Relaxed surfaces of BPt2 (P63/mmc)

Miller indices refer to the conventional cell with roughly a = 2.8 Å, c = 10.4 Å. A slab's termination, or an adsorbate's site, needn't be the most stable one. Unless it was free, the lattice is the bulk crystal's, which may come from another functional.

A (0001) slab (2 B and 4 Pt atoms), relaxed in r2SCAN:
6
Lattice="2.9282 0 0 -1.4641 2.5359 0 0 0 22.1517" pbc="T T F"
Pt 1.464 0.845 7.05
B 0 1.691 8.42
Pt 1.464 0.845 9.877
Pt 0 1.691 12.275
B 1.464 0.845 13.731
Pt 0 1.691 15.102

A (0001) slab with H added as an adsorbate (14 B, 1 H and 28 Pt atoms), relaxed in r2SCAN with the first 21 atoms held:
43
Lattice="-1.4641 7.6076 0 -7.3204 2.5359 0 0 0 22.1517" pbc="T T F"
Pt -1.464 0.845 5.8
Pt -5.856 3.381 5.8
Pt -2.928 3.381 5.8
Pt -7.32 5.917 5.8
Pt -4.392 5.917 5.8
Pt -1.464 5.917 5.8
Pt -5.856 8.453 5.8
B -2.928 1.691 7.17
B -7.32 4.226 7.17
B -4.392 4.226 7.17
B -1.464 4.226 7.17
B -5.856 6.762 7.17
B -2.928 6.762 7.17
B -7.32 9.298 7.17
Pt -1.464 0.845 8.627
Pt -5.856 3.381 8.627
Pt -2.928 3.381 8.627
Pt -7.32 5.917 8.627
Pt -4.392 5.917 8.627
Pt -1.464 5.917 8.627
Pt -5.856 8.453 8.627
Pt -2.966 1.724 11.009
Pt -4.39 4.239 10.996
Pt -1.476 4.222 10.996
Pt -5.808 6.779 11.009
Pt -2.918 6.754 10.996
Pt -7.33 9.249 11.009
Pt -7.32 4.226 11.138
B -1.493 0.826 12.422
B -5.825 3.366 12.422
B -7.323 5.952 12.422
B -2.919 3.374 12.481
B -4.403 5.913 12.481
B -1.462 5.929 12.481
B -5.856 8.453 12.503
Pt -2.906 1.657 13.835
Pt -7.32 4.226 13.846
Pt -4.364 4.198 13.821
Pt -1.453 4.265 13.821
Pt -5.896 6.759 13.835
Pt -2.967 6.752 13.821
Pt -7.303 9.334 13.835
H -7.32 4.226 15.425

A (0001) slab with H added as an adsorbate (14 B, 1 H and 28 Pt atoms), relaxed in r2SCAN with the first 21 atoms held:
43
Lattice="-1.4641 7.6076 0 -7.3204 2.5359 0 0 0 22.1517" pbc="T T F"
Pt -1.464 0.845 5.8
Pt -5.856 3.381 5.8
Pt -2.928 3.381 5.8
Pt -7.32 5.917 5.8
Pt -4.392 5.917 5.8
Pt -1.464 5.917 5.8
Pt -5.856 8.453 5.8
B -2.928 1.691 7.17
B -7.32 4.226 7.17
B -4.392 4.226 7.17
B -1.464 4.226 7.17
B -5.856 6.762 7.17
B -2.928 6.762 7.17
B -7.32 9.298 7.17
Pt -1.464 0.845 8.627
Pt -5.856 3.381 8.627
Pt -2.928 3.381 8.627
Pt -7.32 5.917 8.627
Pt -4.392 5.917 8.627
Pt -1.464 5.917 8.627
Pt -5.856 8.453 8.627
Pt -2.943 1.695 10.995
Pt -7.315 4.23 11.049
Pt -4.381 4.237 10.995
Pt -1.461 4.211 10.995
Pt -5.856 6.762 11.01
Pt -2.934 6.765 11.049
Pt -7.32 9.292 11.049
B -1.499 0.87 12.448
B -5.818 3.399 12.448
B -1.468 5.875 12.448
B -2.928 3.381 12.457
B -7.307 5.914 12.481
B -4.396 5.93 12.481
B -5.865 8.443 12.481
Pt -2.961 1.695 13.823
Pt -7.316 4.184 13.841
Pt -1.451 4.196 13.823
Pt -4.372 4.253 13.823
Pt -5.856 6.762 13.848
Pt -2.894 6.787 13.841
Pt -7.359 9.316 13.841
H 0 0 14.871

A (0001) slab with CH3 added as an adsorbate (14 B, 1 C, 3 H and 28 Pt atoms), relaxed in r2SCAN with the first 21 atoms held:
46
Lattice="-1.4641 7.6076 0 -7.3204 2.5359 0 0 0 22.1517" pbc="T T F"
Pt -1.464 0.845 5.8
Pt -5.856 3.381 5.8
Pt -2.928 3.381 5.8
Pt -7.32 5.917 5.8
Pt -4.392 5.917 5.8
Pt -1.464 5.917 5.8
Pt -5.856 8.453 5.8
B -2.928 1.691 7.17
B -7.32 4.226 7.17
B -4.392 4.226 7.17
B -1.464 4.226 7.17
B -5.856 6.762 7.17
B -2.928 6.762 7.17
B -7.32 9.298 7.17
Pt -1.464 0.845 8.627
Pt -5.856 3.381 8.627
Pt -2.928 3.381 8.627
Pt -7.32 5.917 8.627
Pt -4.392 5.917 8.627
Pt -1.464 5.917 8.627
Pt -5.856 8.453 8.627
Pt -2.966 1.722 11.006
Pt -4.397 4.247 10.994
Pt -1.479 4.212 10.994
Pt -5.81 6.779 11.006
Pt -2.908 6.756 10.994
Pt -7.329 9.25 11.006
Pt -7.32 4.226 11.147
B -1.482 0.83 12.429
B -5.834 3.373 12.429
B -7.325 5.941 12.429
B -2.905 3.37 12.47
B -4.413 5.903 12.47
B -1.466 5.942 12.47
B -5.856 8.453 12.506
Pt -2.906 1.655 13.829
Pt -4.346 4.173 13.813
Pt -1.441 4.293 13.813
Pt -2.997 6.749 13.813
Pt -5.898 6.761 13.829
Pt -7.3 9.335 13.829
Pt -7.32 4.226 13.874
C -7.32 4.226 15.954
H -0.917 2.156 16.315
H -7.265 3.199 16.315
H -6.459 4.788 16.315
